Relaxed surfaces of Tl4TeCl2 (I-42d)

Miller indices refer to the conventional cell with roughly a = 9.8 Å, c = 9.9 Å. A slab's termination, or an adsorbate's site, needn't be the most stable one. Unless it was free, the lattice is the bulk crystal's, which may come from another functional.

A (211) slab (12 Cl, 6 Te and 24 Tl atoms), relaxed in r2SCAN+rVV10 with the first 18 atoms held:
42
Lattice="8.3128 0 0 0.3079 13.634 0 0 0 25.8973" pbc="T T F"
Tl 4.384 2.5 10.869
Tl 0.463 9.266 10.898
Tl 1.746 4.835 11.1
Tl 5.795 6.74 11.117
Tl 3.418 12.529 11.7
Tl 7.575 12.578 11.788
Cl 5.801 9.846 12.072
Te 1.283 1.535 12.193
Tl 3.101 8.265 13.02
Tl 7.078 3.35 13.155
Te 8.313 6.633 13.168
Cl 3.948 5.139 13.29
Cl 5.231 0.664 13.413
Cl 1.645 10.882 13.899
Tl 3.028 2.387 14.798
Tl 7.257 9.256 14.768
Tl 4.619 11.591 14.999
Tl 0.356 13.495 15.017
Tl 7.62 11.497 7.34
Tl 3.012 0.372 7.413
Tl 0.51 6.018 7.711
Tl 4.799 5.791 7.902
Cl 2.919 3.211 8.231
Te 6.934 8.496 8.336
Tl 0.087 1.585 9.149
Cl 2.644 7.361 9.242
Cl 1.469 12.156 9.215
Te 5.739 13.397 9.265
Tl 4.38 10.091 9.457
Cl 7.056 4.322 9.613
Tl 5.96 5.631 15.786
Cl 8.337 2.966 15.896
Tl 1.865 5.842 15.906
Te 4.123 8.349 16.004
Tl 1.594 10.29 17.045
Te 2.9 13.4 16.99
Tl 5.523 1.077 17.105
Cl 6.89 11.676 17.179
Cl 7.987 7.561 17.317
Cl 3.956 3.736 17.599
Tl 1.512 2.383 18.438
Tl 5.889 9.225 18.515

A (101) slab (16 Cl, 8 Te and 32 Tl atoms), relaxed in r2SCAN+rVV10 with the first 22 atoms held:
56
Lattice="8.3128 0 0 2.5657 15.6007 0 0 0 28.0323" pbc="T T F"
Te 0.975 5.117 11.46
Te 6.414 12.917 11.46
Tl 7.542 2.526 12.353
Tl 6.187 6.456 12.404
Tl 4.669 10.326 12.353
Tl 3.313 14.257 12.404
Cl 2.204 1.362 12.952
Cl 7.643 9.162 12.952
Tl 3.492 4.184 13.29
Tl 8.932 11.984 13.29
Cl 3.487 7.352 14.016
Cl 8.926 15.152 14.016
Tl 8.825 6.262 14.743
Tl 5.951 14.062 14.743
Cl 6.622 4.077 15.081
Cl 3.749 11.878 15.081
Tl 4.587 1.776 15.628
Tl 1.713 9.576 15.628
Tl 0.43 1.689 15.679
Tl 5.869 9.489 15.679
Te 2.258 4.222 16.572
Te 7.697 12.023 16.572
Cl 0.77 3.526 7.49
Tl 6.384 2.188 7.965
Tl 3.299 10.01 8.093
Cl 9.566 7.957 8.344
Cl 4.061 0.007 8.361
Tl 3.147 5.511 8.843
Tl 7.453 5.747 8.756
Tl 4.516 13.537 8.792
Tl 8.567 13.327 8.862
Tl 2.156 2.212 9.704
Te 7.972 0.063 9.79
Te 5.053 8.101 9.864
Tl 7.649 10.004 9.948
Cl 5.396 3.808 10.456
Cl 2.425 11.589 10.521
Tl 4.87 0.43 11.417
Tl 2.039 8.177 11.468
Tl 4.794 6.25 16.583
Tl 10.233 14.095 16.589
Cl 7.797 7.861 17.547
Cl 2.414 0.086 17.551
Tl 4.522 12.237 18.095
Te 6.427 1.161 18.164
Te 3.506 9.165 18.228
Tl 7.416 4.263 18.3
Tl 1.838 6.345 19.199
Tl 8.96 10.462 19.236
Tl 7.361 14.231 19.162
Tl 3.481 2.729 19.28
Cl 10.21 13.132 19.646
Cl 4.763 5.508 19.715
Tl 5.975 8.129 19.954
Tl 0.569 0.454 20.056
Cl 0.82 3.483 20.531

A (112) slab (12 Cl, 6 Te and 24 Tl atoms), relaxed in r2SCAN+rVV10 with the first 16 atoms held:
42
Lattice="8.3128 0 0 0 13.4484 0 0 0 26.2604" pbc="T T F"
Tl 0.748 4.038 11.153
Tl 4.904 6.048 11.153
Tl 3.304 11.717 11.561
Tl 7.46 11.818 11.561
Cl 1.183 0.631 12.255
Cl 5.339 9.455 12.255
Cl 6.36 3.993 12.997
Cl 2.204 6.093 12.997
Tl 3.386 2.686 13.071
Tl 7.542 7.401 13.071
Te 5.131 0 13.614
Te 0.975 10.086 13.614
Tl 7.649 1.731 14.719
Tl 3.492 8.355 14.719
Tl 6.187 10.763 15.107
Tl 2.03 12.772 15.107
Tl 7.577 12.98 7.391
Tl 6.053 4.784 7.686
Tl 1.905 5.105 7.668
Cl 8.237 2.433 8.288
Cl 4.04 7.149 8.297
Cl 0.641 10.883 8.979
Cl 5.262 12.737 9.021
Tl 2.314 0.682 9.24
Tl 6.133 9.264 9.175
Te 7.987 6.596 9.598
Te 3.853 3.389 9.73
Tl 2.089 8.523 10.52
Tl 6.381 1.644 10.817
Tl 4.569 5.142 15.407
Tl 0.356 5.103 15.658
Cl 6.577 7.475 16.149
Cl 2.269 2.617 16.385
Tl 4.741 0.554 16.986
Tl 0.661 9.402 17.034
Cl 3.51 10.651 16.971
Cl 7.652 12.839 16.989
Te 6.286 3.357 17.445
Te 2.444 6.693 17.559
Tl 4.89 8.451 18.435
Tl 0.338 1.648 18.575
Tl 3.404 3.931 18.846

A (312) slab (20 Cl, 10 Te and 40 Tl atoms), relaxed in r2SCAN+rVV10 with the first 31 atoms held:
70
Lattice="8.3128 0 0 3.1815 20.7591 0 0 0 28.7368" pbc="T T F"
Cl 9.388 8.613 11.855
Tl 5.795 17.144 11.982
Tl 4.204 6.83 12.059
Tl 10.058 15.271 12.322
Cl 5.801 20.375 12.336
Tl 4.384 12.934 12.534
Cl 2.358 4.24 12.817
Tl 3.101 19 13.565
Cl 6.776 0.976 13.936
Tl 8.468 6.193 13.853
Tl 3.11 9.549 14.028
Te 9.596 12.235 14.016
Te 8.313 17.425 14.016
Tl 7.267 9.614 14.105
Cl 3.948 15.98 14.416
Tl 5.487 3.753 14.543
Tl 7.078 14.198 14.62
Tl 1.438 1.88 14.884
Cl 5.493 6.984 14.897
Tl 7.257 20.302 15.095
Cl 5.231 11.608 15.378
Tl 2.793 5.609 16.126
Tl 3.028 13.561 16.414
Cl 1.337 8.344 16.497
Te 8.005 4.033 16.578
Tl 5.984 16.917 16.589
Te 4.156 19.603 16.578
Tl 10.14 16.982 16.666
Cl 3.641 2.589 16.978
Tl 8.361 11.121 17.104
Tl 6.77 0.807 17.181
Tl 4.437 0.351 7.429
Tl 5.431 4.168 8.424
Tl 8.851 15.743 8.791
Cl 4.197 7.065 8.909
Te 2.609 2.561 8.985
Tl 4.796 15.429 8.994
Te 6.946 18.287 8.978
Cl 6.496 1.28 9.264
Tl 2.981 9.775 9.578
Tl 7.079 7.833 9.745
Tl 4.43 20.179 9.651
Cl 2.871 13.22 9.871
Tl 1.616 5.417 9.998
Cl 2.734 17.334 10.054
Tl 8.503 11.667 10.988
Cl 7.085 14.449 11.01
Tl 8.887 19.507 11.171
Tl 8.51 2.193 11.42
Te 6.719 4.935 11.391
Te 5.452 10.031 11.5
Tl 4.403 2.198 11.575
Tl 4.348 9.211 17.388
Cl 8.35 14.378 17.413
Tl 6.938 6.938 17.58
Cl 8.197 18.961 18.064
Tl 2.785 0.301 18.826
Tl 5.536 12.716 18.864
Te 2.624 11.398 19.036
Cl 3.974 15.51 18.963
Te 3.857 6.236 19.064
Tl 5.799 3.611 19.189
Tl 1.484 3.781 19.337
Cl 6.597 9.771 19.544
Tl 10.996 18.744 19.486
Tl 1.319 8.358 19.655
Cl 8.171 0.866 19.884
Tl 9.866 14.219 20.003
Cl 7.725 5.72 20.431
Tl 5.627 7.618 21.314

A (211) slab (24 Cl, 12 Te and 48 Tl atoms), relaxed in r2SCAN+rVV10 with the first 32 atoms held:
84
Lattice="13.6375 0 0 -0.3754 16.6214 0 0 0 26.1166" pbc="T T F"
Tl 6.681 2.669 11.117
Tl 4.686 6.675 11.1
Tl 6.493 10.98 11.117
Tl 4.498 14.985 11.1
Tl 12.415 5.176 11.7
Tl 12.227 13.487 11.7
Tl 12.559 1.022 11.788
Tl 12.371 9.333 11.788
Cl 9.787 2.733 12.072
Cl 9.599 11.044 12.072
Te 1.376 7.063 12.193
Te 1.189 15.374 12.193
Tl 8.145 5.397 13.02
Tl 7.957 13.708 13.02
Te 6.631 0.15 13.168
Tl 3.321 1.31 13.155
Te 6.443 8.46 13.168
Tl 3.134 9.621 13.155
Cl 5.039 4.479 13.29
Cl 4.851 12.79 13.29
Cl 0.594 3.096 13.413
Cl 0.407 11.406 13.413
Cl 10.729 6.912 13.899
Cl 10.541 15.223 13.899
Tl 9.23 1.264 14.768
Tl 2.267 5.337 14.798
Tl 9.042 9.575 14.768
Tl 2.08 13.648 14.798
Tl 11.505 3.954 14.999
Tl 13.312 8.259 15.017
Tl 11.317 12.265 14.999
Tl 13.124 16.57 15.017
Tl 11.456 0.922 7.383
Tl 11.346 9.307 7.366
Tl 0.301 5.356 7.47
Tl 5.83 7.935 7.739
Tl 5.555 16.173 7.689
Tl 5.399 11.959 7.811
Tl 5.667 3.568 7.861
Cl 3.163 5.43 8.278
Cl 3.188 13.902 8.303
Te 8.421 1.552 8.364
Te 8.277 9.849 8.379
Tl 1.125 16.274 9.044
Tl 1.305 8.367 9.131
Cl 11.973 7.097 9.246
Cl 6.988 14.049 9.226
Te 13.338 2.892 9.266
Cl 7.187 5.769 9.272
Te 13.13 11.153 9.324
Tl 10.012 4.117 9.426
Tl 9.895 12.439 9.415
Cl 11.68 15.555 9.395
Cl 4.255 1.309 9.605
Cl 4.089 9.667 9.667
Tl 2.156 12.28 10.734
Tl 2.392 3.891 10.806
Tl 9.099 7.964 10.77
Tl 8.813 16.261 10.799
Tl 5.501 6.703 15.496
Tl 5.569 2.384 15.716
Tl 5.349 10.856 15.768
Cl 2.987 0.037 15.939
Cl 2.803 8.35 15.949
Tl 5.495 14.885 15.866
Te 8.203 4.41 16.124
Te 8.064 12.654 16.051
Tl 1.036 2.779 17.029
Te 13.305 5.687 17.005
Tl 10.238 7.001 16.999
Tl 0.814 11.14 17.015
Te 13.07 14.033 17.012
Tl 9.949 15.239 17.003
Cl 11.705 1.723 17.218
Cl 11.433 10.002 17.23
Cl 7.537 0.5 17.333
Cl 7.276 8.627 17.384
Cl 3.451 12.702 17.629
Cl 3.755 4.455 17.781
Tl 9.23 2.542 18.541
Tl 6.425 5.739 18.47
Tl 2.187 6.886 18.468
Tl 8.917 10.864 18.526
Tl 2.047 15.119 18.454

A (413) slab (24 Cl, 12 Te and 48 Tl atoms), relaxed in r2SCAN+rVV10 with the first 35 atoms held:
84
Lattice="8.3128 0 0 -2.2577 28.2434 0 0 0 28.0427" pbc="T T F"
Tl 4.204 8.482 11.468
Tl 3.101 20.739 11.864
Cl 1.645 23.497 11.985
Tl 0.356 26.317 12.339
Cl 2.62 1.323 12.398
Cl 2.358 5.972 12.457
Te 0 19.211 12.457
Tl 4.619 24.482 12.848
Te 1.283 14.043 12.927
Cl 3.948 17.809 12.986
Tl 3.11 11.368 13.182
Tl 0.155 8.011 13.313
Tl 7.267 11.44 13.253
Tl -1.056 22.174 13.27
Tl -1.235 16.052 13.35
Tl 8.232 0.065 13.746
Cl 6.776 2.823 13.868
Tl 5.487 5.643 14.221
Cl 5.493 8.893 14.281
Cl 5.231 13.542 14.34
Te 2.874 26.781 14.339
Tl 1.438 3.809 14.73
Te 4.156 21.612 14.81
Cl -1.491 25.379 14.869
Tl 5.984 18.938 15.065
Tl 1.828 19.01 15.135
Tl 4.076 1.5 15.153
Tl 3.028 15.581 15.195
Tl 1.639 23.622 15.233
Tl 2.793 7.635 15.629
Cl 1.337 10.393 15.75
Tl 0.048 13.213 16.104
Te -0.308 6.107 16.222
Cl 0.054 16.463 16.163
Cl -0.208 21.112 16.222
Tl 4.466 1.579 7.465
Tl 5.483 5.466 8.124
Cl 4.229 8.25 8.343
Tl 2.98 11.192 8.651
Te 2.637 3.906 8.796
Cl 2.742 14.257 8.888
Tl 7.087 9.214 9.09
Cl 6.52 2.62 9.241
Te 1.529 27.136 9.281
Tl 3.337 24.532 9.403
Tl 1.635 6.883 9.513
Tl -0.607 24.269 9.614
Tl 1.263 0.873 9.737
Tl 0.085 13.247 9.935
Cl -1.185 16.032 10.167
Cl 5.603 26.234 10.319
Tl 5.858 18.727 10.582
Cl 5.714 22.237 10.586
Te 5.431 11.473 10.656
Tl 1.707 16.745 10.877
Cl 1.141 10.214 10.998
Te 6.727 6.476 11.065
Tl 4.447 14.523 11.235
Tl 5.747 0.325 11.294
Tl 0.245 3.801 11.254
Tl 4.392 3.814 11.424
Tl 4.364 11.398 16.536
Te 0.978 0.953 16.639
Tl 6.932 9.111 16.923
Tl 5.965 23.238 16.907
Tl 6.76 2.968 16.958
Cl 3.624 4.567 16.955
Tl 0.662 26.534 16.953
Tl 4.659 26.689 17.087
Tl 5.527 15.048 17.686
Cl 3.955 17.766 17.658
Tl 2.655 20.995 17.738
Cl 2.999 23.937 17.918
Te 2.643 13.657 18.01
Cl 4.843 0.495 18.076
Te 3.839 8.425 18.524
Cl 6.621 12.051 18.683
Tl 1.527 16.539 18.747
Tl 2.742 2.393 18.829
Tl 5.83 5.958 18.85
Tl 1.314 10.737 18.878
Tl 1.544 6.153 18.977
Cl -0.577 8.183 19.903
Tl 5.615 10.102 20.618

A (100) slab (12 Cl, 6 Te and 24 Tl atoms), relaxed in r2SCAN+rVV10 with the first 14 atoms held:
42
Lattice="9.5095 0 0 0 9.775 0 0 0 27.8541" pbc="T T F"
Cl 2.377 6.109 11.955
Tl 5.43 5.474 12.101
Tl 8.835 6.744 12.101
Cl 8.024 3.666 12.847
Cl 6.24 8.553 12.847
Tl 8.835 0.587 13.593
Tl 5.43 1.857 13.593
Cl 2.377 1.222 13.739
Tl 1.631 4.301 14.55
Tl 3.123 7.918 14.55
Te 4.755 4.887 15.224
Te 0 7.331 15.224
Tl 7.878 4.301 15.899
Tl 6.386 7.918 15.899
Cl 7.132 1.222 7.32
Tl 0.578 0.843 7.434
Tl 4.176 1.601 7.434
Cl 1.508 3.641 8.171
Cl 3.246 8.578 8.171
Tl 4.084 5.39 8.923
Tl 0.671 6.829 8.923
Cl 7.132 6.109 9.047
Tl 7.835 3.123 9.671
Tl 6.43 9.096 9.671
Te 4.717 2.47 10.499
Te 0.038 9.748 10.499
Tl 1.558 2.991 11.185
Tl 3.197 9.227 11.185
Tl 0.698 0.662 16.821
Cl 7.132 1.222 16.85
Tl 4.057 1.782 16.821
Cl 1.384 3.766 17.579
Cl 3.371 8.452 17.579
Tl 4.145 5.354 18.397
Cl 7.132 6.109 18.45
Tl 0.61 6.864 18.397
Tl 7.679 3.024 19.328
Tl 6.585 9.195 19.328
Te 0.155 0.272 19.92
Te 4.599 2.172 19.92
Tl 1.628 3.118 20.473
Tl 3.127 9.101 20.473

A (323) slab (24 Cl, 12 Te and 48 Tl atoms), relaxed in r2SCAN+rVV10 with the first 38 atoms held:
84
Lattice="13.6375 0 0 0.1877 15.8091 0 0 0 28.6608" pbc="T T F"
Tl 10.663 12.681 12.092
Tl 3.801 4.818 12.169
Tl 2.934 11.081 12.31
Tl 11.56 3.055 12.399
Cl 12.48 15.335 12.556
Tl 7.29 1.788 12.832
Cl 2.158 7.965 12.811
Tl 7.335 9.779 12.816
Te 11.51 6.258 12.94
Cl 3.288 14.071 13.132
Cl 1.029 3.47 13.261
Tl 6.393 13.14 13.35
Tl 8.201 5.242 13.501
Te 13.262 11.283 13.452
Tl 3.657 1.162 14.143
Tl 10.619 9.108 14.219
Tl 4.742 7.345 14.449
Tl 9.753 15.371 14.36
Cl 5.474 3.816 14.606
Tl 0.472 6.078 14.882
Cl 8.977 12.255 14.861
Tl 0.516 14.069 14.866
Te 4.692 10.548 14.99
Cl 9.919 2.552 15.182
Cl 7.848 7.76 15.311
Tl 13.024 1.621 15.4
Te 6.443 15.573 15.502
Tl 1.382 9.532 15.551
Tl 10.476 5.452 16.193
Tl 3.801 13.399 16.269
Tl 2.747 3.852 16.41
Tl 11.56 11.635 16.499
Cl 12.292 8.106 16.656
Cl 1.97 0.736 16.911
Tl 7.147 2.55 16.916
Tl 7.29 10.368 16.932
Te 11.51 14.838 17.04
Cl 3.1 6.842 17.232
Tl 13.206 0.001 7.435
Tl 2.682 2.548 8.3
Cl 2.332 15.242 8.752
Te 11.638 13.588 8.991
Cl 3.316 5.518 9.173
Tl 6.287 4.363 9.317
Tl 8.568 12.267 9.434
Te 13.255 2.607 9.466
Tl 3.977 8.342 10.155
Tl 10.478 0.5 10.284
Tl 9.58 6.752 10.254
Tl 4.823 14.589 10.379
Tl 0.536 5.34 10.719
Cl 5.701 11.177 10.68
Tl 0.582 13.35 10.695
Cl 8.914 3.781 10.849
Te 4.664 2.008 10.96
Cl 10.042 9.82 11.013
Cl 7.99 14.753 11.182
Tl 13.05 8.844 11.317
Te 6.482 6.939 11.442
Tl 1.36 0.933 11.489
Cl 1.001 12.116 17.339
Tl 6.325 5.874 17.373
Tl 8.18 13.734 17.499
Te 13.118 4.045 17.632
Tl 10.405 1.979 18.173
Tl 3.7 9.893 18.189
Tl 4.718 0.093 18.513
Tl 9.4 8.089 18.67
Cl 5.498 12.41 18.727
Tl 0.407 6.872 18.818
Tl 0.555 14.741 18.808
Te 4.604 3.367 19.072
Cl 8.841 4.927 19.059
Cl 9.613 11.148 19.318
Te 6.282 8.324 19.436
Cl 7.763 0.503 19.508
Tl 1.444 2.36 19.792
Tl 10.395 14.479 20.125
Tl 3.71 6.239 20.216
Cl 12.074 1.007 20.619
Tl 11.766 4.045 20.667
Tl 7.251 3.166 20.837
Tl 7.113 11.061 20.836
Cl 0.894 4.867 21.248

A (314) slab (24 Cl, 12 Te and 48 Tl atoms), relaxed in r2SCAN+rVV10 with the first 34 atoms held:
84
Lattice="8.3128 0 0 2.5657 28.035 0 0 0 27.8892" pbc="T T F"
Te 3.848 6.571 11.555
Tl 2.103 3.841 11.791
Cl 5.077 2.566 12.089
Tl 4.904 9.569 12.23
Cl 5.339 13.148 12.326
Te 5.131 17.363 12.503
Cl 0.921 0.551 12.681
Tl 0.748 7.641 12.797
Tl 8.743 22.688 12.918
Tl 4.587 22.785 12.889
Cl 6.622 25.151 12.918
Tl 6.366 5.221 13.103
Tl 7.649 19.335 13.075
Tl 8.825 27.352 13.121
Te 9.288 14.137 13.452
Tl 7.542 11.407 13.688
Cl 2.204 10.132 13.986
Tl 2.03 17.135 14.126
Cl 2.466 20.714 14.222
Te 10.571 24.929 14.4
Cl 6.36 8.117 14.578
Tl 6.187 15.207 14.693
Tl 3.304 2.22 14.814
Tl 7.46 2.316 14.786
Cl 1.183 4.682 14.814
Tl 3.386 6.884 15.018
Tl 3.492 12.787 15
Tl 4.775 26.902 14.971
Te 6.414 21.703 15.348
Tl 4.669 18.973 15.584
Cl 7.643 17.698 15.882
Tl 7.47 24.701 16.023
Cl 5.339 0.246 16.118
Te 5.131 4.46 16.296
Tl 4.754 0.107 7.307
Cl 6.978 2.495 7.345
Tl 3.179 27.855 7.415
Tl 0.761 4.42 7.532
Cl 5.384 26.145 8.597
Te 2.558 2.189 8.8
Tl 6.056 7.582 9.201
Tl 1.975 7.859 9.164
Cl 4.121 10.144 9.229
Tl 5.11 3.998 9.356
Tl 6.178 12.204 9.552
Te 9.256 27.114 9.691
Tl 7.524 24.15 9.939
Cl 8.251 5.696 10.278
Cl 2.097 22.905 10.277
Tl 7.785 1.932 10.469
Te 8.005 9.82 10.642
Tl 3.243 15.323 11.017
Tl 7.376 15.561 11.025
Cl 6.299 21.121 10.954
Tl 6.122 27.961 11.008
Cl 9.572 17.511 11.106
Tl 3.418 20.084 11.082
Tl 3.383 25.45 11.077
Tl 2.244 11.794 11.325
Tl 4.636 9.896 16.633
Cl 3.522 15.581 16.557
Tl 8.696 9.767 16.68
Tl 3.467 22.862 16.69
Tl 7.649 6.355 16.789
Tl 8.927 14.708 16.81
Cl 6.549 12.443 16.85
Tl 8.9 20.593 16.864
Te 1.042 1.259 17.124
Tl 10.174 26.323 17.501
Cl 4.721 25.394 17.764
Tl 1.955 4.109 17.992
Cl 2.425 7.875 18.06
Cl 9.094 23.362 18.119
Te 2.294 11.936 18.226
Tl 6.346 2.191 18.502
Tl 4.629 14.017 18.697
Tl 6.029 27.983 18.675
Te 6.495 9.066 19.164
Tl 4.682 5.752 19.375
Tl 7.642 12.014 19.615
Cl 7.544 4.88 19.655
Cl 3.77 2.963 20.01
Tl 3.462 9.625 20.221
Tl 8.81 7.309 20.467

A (110) slab (8 Cl, 4 Te and 16 Tl atoms), relaxed in r2SCAN+rVV10:
28
Lattice="8.3128 0 0 -2.5657 7.907 0 0 0 27.7477" pbc="T T F"
Tl 5.201 1.995 7.326
Cl 4.181 7.465 8.321
Tl 1.654 5.223 8.458
Te 7.013 3.948 8.948
Cl 2.827 2.579 9.321
Tl -1.191 7.543 9.29
Tl 4.572 5.02 10.612
Tl 5.791 1.119 10.703
Cl 1.284 6.453 11.315
Tl 0.479 3.346 11.533
Te -2.482 7.887 12.241
Tl 3.11 1.45 12.804
Cl 5.882 3.4 12.968
Tl 3.422 5.831 13.739
Tl -0.735 5.831 14.009
Cl 1.726 3.4 14.779
Tl 7.267 1.45 14.944
Te 1.674 7.887 15.507
Tl 4.635 3.346 16.214
Cl 5.44 6.453 16.433
Tl 1.634 1.119 17.044
Tl 0.416 5.02 17.135
Cl 6.983 2.579 18.427
Tl 2.966 7.543 18.458
Te 2.857 3.948 18.8
Tl 5.811 5.223 19.29
Cl 0.024 7.465 19.427
Tl 1.044 1.995 20.422

A (114) slab (20 Cl, 10 Te and 40 Tl atoms), relaxed in r2SCAN+rVV10 with the first 29 atoms held:
70
Lattice="13.4484 0 0 6.7242 14.309 0 0 0 27.3473" pbc="T T F"
Tl 8.355 12.598 11.332
Tl 18.542 11.327 11.794
Cl 7.355 9.178 11.899
Te 6.724 5.008 12.114
Tl 9.41 6.836 12.074
Tl 12.772 13.896 12.109
Cl 12.817 7.992 12.33
Tl 8.456 2.283 12.48
Tl 11.717 1.012 12.942
Cl 16.18 13.173 13.047
Tl 14.125 10.831 13.223
Tl 4.038 3.581 13.257
Te 16.811 9.003 13.262
Cl 10.717 11.987 13.478
Tl 15.079 6.278 13.628
Tl 11.818 5.007 14.09
Cl 14.079 2.859 14.195
Tl 2.686 0.516 14.371
Tl 6.048 7.576 14.405
Te 6.724 12.997 14.411
Cl 6.093 1.673 14.626
Tl 8.456 10.273 14.777
Tl 11.717 9.001 15.239
Cl 9.455 6.853 15.344
Tl 7.401 4.511 15.519
Te 10.086 2.683 15.559
Tl 17.487 11.571 15.554
Cl 3.993 5.667 15.775
Tl 15.079 14.267 15.925
Tl 11.656 9.861 7.442
Cl 9.504 11.524 8.501
Tl 11.708 13.82 8.46
Te 10.061 7.412 8.827
Tl 7.462 9.396 8.812
Cl 17.442 10.347 9.116
Tl 8.527 4.507 9.203
Cl 7.342 1.252 9.643
Tl 5.053 3.441 9.574
Tl 16.183 13.186 9.797
Te 13.358 11.358 9.906
Tl 12.67 6.03 9.978
Tl 15.221 8.768 10.106
Cl 19.499 14.271 10.283
Tl 4.895 7.354 10.702
Cl 2.754 5.164 10.751
Tl 14.156 2.653 10.899
Te 3.452 1.026 10.951
Cl 10.741 3.985 11.093
Tl 10.739 9.921 11.117
Tl 11.869 12.896 16.315
Te 13.452 6.737 16.642
Tl 16.338 8.332 16.642
Cl 14.243 10.804 16.654
Tl 12.711 1.211 16.784
Cl 6.129 9.603 16.936
Tl 15.051 3.956 17.097
Cl 2.747 0.409 17.578
Tl 5.145 2.589 17.573
Tl 7.33 12.39 17.708
Tl 10.826 5.125 17.875
Te 10.201 10.54 17.877
Tl 8.275 7.832 18.016
Cl 17.43 13.532 18.062
Cl 7.433 4.406 18.564
Tl 12.943 9.142 18.8
Te 6.689 0.114 18.915
Tl 9.315 2.121 18.977
Cl 12.765 3.291 18.973
Tl 15.302 11.981 19.287
Tl 10.574 13.225 19.852

A (501) slab (24 Cl, 12 Te and 48 Tl atoms), relaxed in r2SCAN+rVV10 with the first 32 atoms held:
84
Lattice="9.5095 0 0 4.7547 24.8957 0 0 0 26.6092" pbc="T T F"
Cl 2.377 8.354 11.417
Tl 5.43 9.005 11.395
Tl 3.123 5.177 11.625
Te 4.755 2.073 11.708
Cl 6.24 15.72 11.942
Te 9.509 4.472 12.175
Tl 7.878 1.368 12.259
Tl 5.43 22.436 12.488
Cl 11.887 23.087 12.466
Tl 8.835 23.683 12.731
Tl 11.141 11.221 12.801
Tl 6.386 4.919 12.95
Cl 8.024 20.518 12.875
Tl 8.835 17.353 13.019
Cl 11.887 17.949 13.284
Tl 5.43 18.6 13.262
Tl 3.123 14.772 13.492
Te 4.755 11.668 13.575
Cl 1.485 0.42 13.809
Te 9.509 14.067 14.042
Tl 7.878 10.963 14.126
Cl 7.132 7.787 14.333
Tl 10.184 7.135 14.355
Tl 4.08 8.382 14.598
Cl 3.27 5.217 14.742
Tl 11.141 20.816 14.668
Tl 6.386 14.514 14.816
Tl 4.08 2.053 14.886
Tl 0.675 3.299 15.129
Cl 7.132 2.648 15.151
Te 4.755 21.263 15.442
Tl 12.633 24.367 15.358
Tl 6.331 7.248 7.331
Te 9.323 7.915 8.109
Tl 7.893 10.864 8.055
Te 4.88 9.953 8.428
Tl 2.911 7.087 8.575
Tl 5.418 3.254 8.801
Cl 2.445 3.905 8.791
Tl 8.981 4.563 8.955
Cl 7.95 1.065 9.217
Tl 6.438 16.883 9.241
Tl 11.299 10.552 9.254
Tl 13.752 22.879 9.255
Cl 6.964 23.663 9.509
Tl 10.232 24.403 9.83
Tl 7.898 20.593 9.89
Cl 6.09 5.93 10.009
Te 9.485 17.497 9.958
Te 4.866 19.636 10.21
Tl 12.505 16.567 10.456
Tl 5.37 12.742 10.565
Cl 11.865 13.435 10.555
Tl 1.575 1.612 10.771
Tl 8.9 14.161 10.816
Cl 8.123 10.989 10.993
Tl 8.773 7.778 11.241
Tl 11.237 20.075 11.158
Cl 10.869 10.233 15.797
Te 9.508 23.641 15.828
Tl 10.13 16.877 16.075
Tl 7.838 20.407 16.089
Cl 7.018 17.326 16.193
Cl 3.28 15.386 16.443
Tl 6.349 5.516 16.512
Tl 6.381 24.131 16.747
Tl 4.271 11.592 16.858
Cl 7.265 12.224 16.914
Tl 10.182 12.952 16.93
Tl 7.712 8.984 17.151
Tl 4.378 18.079 17.155
Te 9.486 5.984 17.259
Cl 10.965 19.626 17.463
Te 4.626 8.392 17.676
Cl 2.408 2.098 17.807
Tl 3.104 5.131 17.848
Tl 8.638 2.627 18.119
Tl 11.075 8.719 18.397
Cl 12.726 24.337 18.399
Tl 4.186 21.51 18.6
Cl 5.883 3.388 18.729
Tl 10.095 22.195 18.7
Tl 4.828 0.755 18.768
Cl 7.14 21.827 18.76
